Relaxed structures: P63/m Ba4Ta2O9(10-12) on P63mc AlN(10-10)

1 cell of Ba4Ta2O9(10-12) on 8 of AlN(10-10), with [1-210] along [1-210]; the film is strained by +2.2% and +2.0% in the plane and −1.7% along its normal. The learned potential PET-MAD placed the film on the substrate, for up to three pairs of terminations. DFT then relaxed up to 6 Å on each side of the interface, with the rest of the substrate held and the rest of the film rigid, and the same atoms of each slab alone.

The interface (112 Al, 40 Ba, 112 N, 90 O and 20 Ta atoms), relaxed in r2SCAN+rVV10:
374
Lattice="6.2031 0 0 0 19.8872 0 0 0 53.76" pbc="T T F"
N 3.1 3.088 6.727
N 6.202 3.088 6.727
N 3.1 8.06 6.727
N 6.202 8.06 6.727
N 3.1 13.031 6.727
N 6.202 13.031 6.727
N 3.1 18.003 6.727
N 6.202 18.003 6.727
Al 3.099 4.838 6.923
Al 6.2 4.838 6.923
Al 3.099 9.81 6.923
Al 6.2 9.81 6.923
Al 3.099 14.782 6.923
Al 6.2 14.782 6.923
Al 3.099 19.753 6.923
Al 6.2 19.753 6.923
Al 1.55 2.504 7.493
Al 4.652 2.504 7.493
Al 1.55 7.476 7.493
Al 4.652 7.476 7.493
Al 1.55 12.448 7.493
Al 4.652 12.448 7.493
Al 1.55 17.42 7.493
Al 4.652 17.42 7.493
N 1.548 0.605 7.556
N 4.65 0.605 7.556
N 1.548 5.576 7.556
N 4.65 5.576 7.556
N 1.548 10.548 7.556
N 4.65 10.548 7.556
N 1.548 15.52 7.556
N 4.65 15.52 7.556
N 1.55 3.065 9.366
N 4.651 3.065 9.366
Al 1.55 4.949 9.402
Al 4.651 4.949 9.402
N 1.55 8.037 9.366
N 4.651 8.037 9.366
Al 1.55 9.921 9.402
Al 4.651 9.921 9.402
N 1.55 13.008 9.366
N 4.651 13.008 9.366
Al 1.55 14.893 9.402
Al 4.651 14.893 9.402
N 1.55 17.98 9.366
N 4.651 17.98 9.366
Al 1.55 19.865 9.402
Al 4.651 19.865 9.402
Al 3.101 2.49 10.248
Al 6.202 2.49 10.248
Al 3.101 7.461 10.248
Al 6.202 7.461 10.248
Al 3.101 12.433 10.248
Al 6.202 12.433 10.248
Al 3.101 17.405 10.248
Al 6.202 17.405 10.248
N 3.1 0.586 10.252
N 6.202 0.586 10.252
N 3.1 5.558 10.252
N 6.202 5.558 10.252
N 3.1 10.53 10.252
N 6.202 10.53 10.252
N 3.1 15.502 10.252
N 6.202 15.502 10.252
N 0 3.066 12.047
N 3.102 3.066 12.047
Al 0 4.963 12.047
Al 3.102 4.963 12.047
N 0 8.038 12.047
N 3.102 8.038 12.047
Al 0 9.935 12.047
Al 3.102 9.935 12.047
N 0 13.01 12.047
N 3.102 13.01 12.047
Al 0 14.907 12.047
Al 3.102 14.907 12.047
N 0 17.981 12.047
N 3.102 17.981 12.047
Al 0 19.879 12.047
Al 3.102 19.879 12.047
N 1.551 0.58 12.942
N 4.652 0.58 12.942
Al 1.551 2.478 12.942
Al 4.652 2.478 12.942
N 1.551 5.552 12.942
N 4.652 5.552 12.942
Al 1.551 7.449 12.942
Al 4.652 7.449 12.942
N 1.551 10.524 12.942
N 4.652 10.524 12.942
Al 1.551 12.421 12.942
Al 4.652 12.421 12.942
N 1.551 15.496 12.942
N 4.652 15.496 12.942
Al 1.551 17.393 12.942
Al 4.652 17.393 12.942
N 1.551 3.066 14.733
N 4.652 3.066 14.733
Al 1.551 4.963 14.733
Al 4.652 4.963 14.733
N 1.551 8.038 14.733
N 4.652 8.038 14.733
Al 1.551 9.935 14.733
Al 4.652 9.935 14.733
N 1.551 13.01 14.733
N 4.652 13.01 14.733
Al 1.551 14.907 14.733
Al 4.652 14.907 14.733
N 1.551 17.981 14.733
N 4.652 17.981 14.733
Al 1.551 19.879 14.733
Al 4.652 19.879 14.733
N 0 0.58 15.628
N 3.102 0.58 15.628
Al 0 2.478 15.628
Al 3.102 2.478 15.628
N 0 5.552 15.628
N 3.102 5.552 15.628
Al 0 7.449 15.628
Al 3.102 7.449 15.628
N 0 10.524 15.628
N 3.102 10.524 15.628
Al 0 12.421 15.628
Al 3.102 12.421 15.628
N 0 15.496 15.628
N 3.102 15.496 15.628
Al 0 17.393 15.628
Al 3.102 17.393 15.628
N 0 3.066 17.419
N 3.102 3.066 17.419
Al 0 4.963 17.419
Al 3.102 4.963 17.419
N 0 8.038 17.419
N 3.102 8.038 17.419
Al 0 9.935 17.419
Al 3.102 9.935 17.419
N 0 13.01 17.419
N 3.102 13.01 17.419
Al 0 14.907 17.419
Al 3.102 14.907 17.419
N 0 17.981 17.419
N 3.102 17.981 17.419
Al 0 19.879 17.419
Al 3.102 19.879 17.419
N 1.551 0.58 18.314
N 4.652 0.58 18.314
Al 1.551 2.478 18.314
Al 4.652 2.478 18.314
N 1.551 5.552 18.314
N 4.652 5.552 18.314
Al 1.551 7.449 18.314
Al 4.652 7.449 18.314
N 1.551 10.524 18.314
N 4.652 10.524 18.314
Al 1.551 12.421 18.314
Al 4.652 12.421 18.314
N 1.551 15.496 18.314
N 4.652 15.496 18.314
Al 1.551 17.393 18.314
Al 4.652 17.393 18.314
Al 4.641 0.003 20.119
N 4.661 3.039 20.13
N 1.555 3.052 20.103
Al 1.573 4.961 20.07
Al 4.644 4.956 20.078
N 1.55 8.056 20.105
N 4.648 8.056 20.111
Al 1.551 9.936 20.145
Al 4.651 9.937 20.146
N 1.551 13.031 20.104
N 4.653 13.027 20.106
Al 1.558 14.945 20.119
Al 4.646 14.937 20.117
N 1.542 17.97 20.128
N 4.647 17.988 20.101
Al 1.558 19.875 20.122
N 0.011 5.564 20.838
N 3.105 5.538 20.927
Al 0.002 12.419 20.942
Al 3.101 12.43 20.949
N 3.099 0.557 21.035
N 6.202 0.552 21.003
Al 0.033 2.436 20.99
Al 3.083 2.446 20.99
Al 3.095 7.428 20.992
Al -0.001 7.452 20.997
N 3.105 15.505 21.025
N 6.2 15.511 20.99
Al 3.119 17.403 20.995
Al 6.169 17.405 21.007
N 0.001 10.544 21.075
N 3.099 10.552 21.068
Al 0.027 4.941 22.574
Al 0.008 0.011 22.838
N 0.054 3.033 22.837
N 3.087 3.027 22.806
Al 3.114 4.936 22.762
N 0.001 8.066 22.824
N 3.074 8.051 22.787
N 0.01 13.064 22.776
N 3.097 13.069 22.788
Al 6.189 14.982 22.813
N 3.118 18.004 22.804
Al 3.077 0.017 22.924
Al 3.097 9.915 22.934
Al 3.125 14.982 22.9
N 6.137 17.991 22.86
Al -0.001 9.928 22.967
Al 4.659 2.347 23.364
N 1.518 5.463 23.421
N 4.723 5.533 23.363
Al 1.553 12.31 23.375
Al 4.655 12.338 23.391
Al 1.55 17.339 23.397
Al 1.546 7.271 23.592
Al 4.629 7.328 23.55
N 1.514 0.557 23.728
N 4.671 0.602 23.72
N 4.688 15.494 23.708
N 1.532 15.56 23.669
Al 1.609 2.388 23.783
N 1.561 10.589 23.822
N 4.639 10.603 23.807
Al 4.569 17.346 23.799
O 4.448 7.554 25.314
O 1.558 7.289 25.363
O 4.434 17.746 25.548
Ba 6.078 4.996 25.597
O 1.703 2.784 25.664
O 3.499 4.946 25.678
Ba 0.178 15.937 26.122
Ba 5.988 0.372 26.181
Ta 3.133 6.745 26.482
Ba 3.177 10.75 26.714
O 1.597 18.341 26.766
Ta 2.884 3.639 26.925
O 2.568 15.793 26.924
Ba 0.012 8.372 27.023
O 4.632 2.925 27.058
Ta 3.296 17.648 27.229
O 2.692 8.422 27.376
O 1.855 5.394 27.486
O 4.528 6.378 27.785
O 4.355 19.121 27.891
O 3.704 13.317 28.032
O 4.771 16.188 28.057
Ba 0 12.882 28.151
O 5.091 10.391 28.488
O 2.436 3.192 28.747
Ta 3.193 15.028 28.701
O 1.574 10.829 29.004
Ba 6.173 3.974 29.069
O 1.345 14.664 29.153
O 2.698 17.317 29.153
Ba 0.129 17.908 29.362
Ba 3.159 0.703 29.606
O 0.417 1.111 29.574
O 0.392 8.173 29.56
Ba 3.199 7.795 29.666
Ta 0.088 10.125 29.979
O 3.929 14.961 30.456
O 5.851 11.749 30.909
O 5.018 6.279 30.978
O 4.806 9.161 31.16
Ba 3.19 11.488 31.177
O 4.653 2.148 31.335
O 5.117 19.256 31.341
Ta 0.085 1.184 31.426
Ba 3.178 4.391 31.473
Ta 0.067 7.598 31.519
Ba 0.079 14.335 31.471
O 1.699 6.628 31.606
O 1.239 9.417 31.607
Ba 3.167 17.18 31.762
O 1.547 19.512 31.787
O 1.339 2.506 31.961
O 0.499 16.919 32.032
O 1.961 13.142 32.864
Ta 0.079 18.504 32.972
Ba 3.182 8.199 33.192
O 5.807 7.765 33.345
O 5.983 0.72 33.479
O 4.816 13.519 33.484
Ba 0.063 10.798 33.636
Ba 3.191 0.874 33.654
O 3.477 10.96 33.82
O 4.637 18.051 33.809
O 3.649 3.906 33.95
Ba 0.071 3.477 34.098
Ta 3.175 13.056 34.322
O 1.29 18.41 34.431
O 1.916 9.17 35.329
O 2.749 14.641 35.26
O 1.705 12.053 35.511
Ba 0.089 14.38 35.528
O 2.015 2.26 35.692
O 1.551 5.04 35.687
Ta 3.187 4.075 35.777
Ba 0.076 7.283 35.824
Ba 3.18 17.226 35.822
Ta 3.169 10.489 35.87
O 4.8 9.519 35.958
O 4.34 12.308 35.959
Ba 0.066 0.184 36.113
O 4.649 2.516 36.139
O 4.441 5.397 36.312
O 3.601 19.811 36.384
O 5.063 16.033 37.215
Ta 3.181 1.509 37.323
Ba 0.081 11.091 37.544
O 2.705 10.656 37.696
O 2.882 3.612 37.831
O 1.715 16.411 37.836
Ba 0.09 3.765 38.005
Ba 3.164 13.69 37.987
O 1.535 1.056 38.16
O 0.375 13.852 38.171
O 0.547 6.798 38.301
Ba 3.172 6.369 38.449
Ta 0.074 15.947 38.673
O 4.392 1.414 38.782
O 5.851 17.532 39.611
O 5.018 12.062 39.68
O 4.806 14.944 39.863
Ba 3.19 17.272 39.879
O 5.117 5.152 40.043
O 4.653 7.931 40.038
Ta 0.085 6.967 40.128
Ba 0.079 0.231 40.173
Ba 3.178 10.175 40.175
Ta 0.067 13.381 40.221
O 1.699 12.411 40.309
O 1.239 15.2 40.31
Ba 3.167 3.076 40.465
O 1.547 5.407 40.49
O 0.499 2.815 40.735
O 1.339 8.289 40.664
Ta 0.056 4.409 41.693
O 1.867 19.024 41.724
Ba 3.162 13.86 42.025
O 5.855 13.56 42.076
O 4.772 19.436 42.129
O 6.018 6.42 42.162
Ba 0.075 16.539 42.299
Ba 3.264 6.955 42.352
O 4.599 3.862 42.501
O 3.833 9.766 42.529
O 3.462 16.87 42.522
Ba 0.201 9.531 42.789
Ta 3.209 18.933 43.084
O 1.104 4.09 43.259
Ba 0.198 0.201 43.919
O 2.792 0.715 43.915
O 2.093 11.423 44.035
O 1.906 15.124 44.052
O 2.05 8.444 44.232
O 1.689 17.973 44.289
Ba 3.125 3.421 44.422
Ta 3.399 10.088 44.368
Ba 0.202 13.097 44.531
O 4.765 8.258 44.554
O 4.858 15.353 44.647
Ta 3.242 16.37 44.627
O 4.465 18.155 44.594
O 3.253 5.869 44.824
O 5.025 11.026 44.764
Ba 6.186 6.133 44.877
Ta 3.132 7.493 45.914
Ba 0.223 16.85 46.055
O 3.215 9.504 46.284
O 2.733 16.461 46.397
O 1.472 7.177 46.7
Ba 5.994 9.171 46.71
O 4.553 7.113 47.038

The strained slab of P63/m Ba4Ta2O9(10-12) alone (40 Ba, 90 O and 20 Ta atoms), relaxed in r2SCAN+rVV10:
150
Lattice="6.2031 0 0 0 19.8872 0 0 0 35.84" pbc="T T F"
O 1.813 7.444 6.673
Ba 0.36 5.38 7.045
O 4.877 7.384 7.02
O 3.625 17.999 7.346
O 3.149 5.058 7.465
Ba 6.129 17.634 7.702
Ta 3.218 7.077 7.819
Ba 0.145 8.418 8.882
O 3.1 8.698 8.914
O 1.332 3.555 8.987
O 1.894 16.323 9.15
Ta 3.12 18.087 9.121
O 1.517 19.121 9.093
Ba 6.154 1.475 9.216
O 1.597 6.318 9.173
Ba 3.213 11.148 9.323
Ta 2.965 4.49 9.382
O 4.311 6.132 9.499
O 4.654 16.479 9.454
O 4.262 3.153 9.726
O 4.479 19.314 9.692
O 3.545 13.862 9.816
Ba 6.13 14.355 9.838
O 5.258 10.482 10.474
Ta 3.137 15.528 10.653
Ba 6.158 5.047 10.966
O 2.529 4.843 11.213
O 2.891 17.601 11.219
O 1.76 10.686 11.251
Ba 3.091 7.621 11.398
Ba 0.084 17.928 11.45
O 0.331 8.142 11.579
O 1.567 15.036 11.601
Ba 3.193 0.698 11.726
O 0.5 0.994 11.665
O 4.478 15.433 12.012
Ta 0.089 10.157 12.054
O 5.848 11.753 13.003
O 5.014 6.282 13.072
O 4.803 9.165 13.255
Ba 3.187 11.492 13.271
O 4.649 2.151 13.43
O 5.113 19.259 13.435
Ta 0.082 1.187 13.52
Ba 3.175 4.395 13.567
Ta 0.064 7.601 13.613
Ba 0.075 14.338 13.565
O 1.695 6.631 13.701
O 1.235 9.42 13.702
Ba 3.164 17.183 13.857
O 1.544 19.515 13.882
O 1.335 2.509 14.056
O 0.496 16.922 14.127
O 1.957 13.145 14.959
Ta 0.076 18.507 15.066
Ba 3.179 8.202 15.287
O 5.803 7.768 15.439
O 5.98 0.723 15.574
O 4.813 13.523 15.579
Ba 3.188 0.877 15.748
Ba 0.059 10.801 15.73
O 3.473 10.963 15.914
O 4.633 18.055 15.903
O 3.645 3.909 16.044
Ba 0.067 3.48 16.193
Ta 3.172 13.059 16.416
O 1.286 18.413 16.525
O 1.912 9.173 17.423
O 2.746 14.644 17.355
O 1.701 12.056 17.606
Ba 0.085 14.383 17.622
O 2.012 2.264 17.786
O 1.548 5.043 17.781
Ta 3.183 4.078 17.871
Ba 0.073 7.286 17.918
Ba 3.177 17.229 17.916
Ta 3.165 10.493 17.965
O 4.797 9.523 18.052
O 4.337 12.312 18.053
Ba 0.062 0.187 18.208
O 4.645 2.519 18.233
O 4.437 5.4 18.407
O 3.597 19.814 18.478
O 5.059 16.037 19.31
Ta 3.177 1.512 19.417
Ba 0.077 11.094 19.638
O 2.702 10.66 19.79
O 2.878 3.615 19.925
O 1.711 16.414 19.93
Ba 0.086 3.769 20.099
Ba 3.161 13.693 20.081
O 1.532 1.059 20.254
O 0.372 13.855 20.265
O 0.543 6.801 20.395
Ba 3.169 6.372 20.544
Ta 0.07 15.95 20.768
O 4.388 1.417 20.877
O 5.848 17.536 21.706
O 5.014 12.065 21.774
O 4.803 14.948 21.957
Ba 3.187 17.275 21.973
O 5.113 5.155 22.137
O 4.649 7.934 22.132
Ta 0.082 6.97 22.223
Ba 0.075 0.234 22.268
Ba 3.175 10.178 22.27
Ta 0.064 13.384 22.316
O 1.695 12.414 22.403
O 1.235 15.203 22.404
Ba 3.164 3.079 22.559
O 1.544 5.411 22.584
O 0.496 2.819 22.829
O 1.335 8.292 22.758
Ta 0.053 4.412 23.787
O 1.864 19.027 23.819
Ba 3.158 13.864 24.119
O 5.852 13.563 24.17
O 4.768 19.439 24.224
O 6.015 6.423 24.256
Ba 3.26 6.958 24.446
Ba 0.071 16.542 24.393
O 4.596 3.865 24.595
O 3.829 9.769 24.623
O 3.458 16.873 24.616
Ba 0.197 9.534 24.883
Ta 3.205 18.936 25.178
O 1.1 4.093 25.353
Ba 0.195 0.204 26.013
O 2.788 0.718 26.01
O 2.089 11.426 26.129
O 1.902 15.127 26.147
O 2.047 8.447 26.327
O 1.685 17.976 26.384
Ba 3.121 3.424 26.516
Ta 3.395 10.091 26.462
O 4.761 8.261 26.648
Ba 0.199 13.1 26.626
O 4.854 15.356 26.742
Ta 3.238 16.373 26.722
O 4.462 18.158 26.688
O 3.25 5.872 26.918
O 5.021 11.029 26.858
Ba 6.182 6.136 26.971
Ta 3.129 7.496 28.008
Ba 0.22 16.853 28.149
O 3.211 9.507 28.378
O 2.729 16.464 28.491
O 1.468 7.18 28.795
Ba 5.991 9.174 28.805
O 4.549 7.116 29.132
